Relaxed crystal structures

InGaO3 (R3c), no spin, relaxed in r2SCAN+U:
{"group": "R3c", "cell": {"a": 5.253, "c": 13.8}, "sites": [["In", "6a", 0, 0, 0], ["Ga", "6a", 0, 0, 0.2176], ["O", "18b", 0.0552, 0.3504, 0.2832]]}
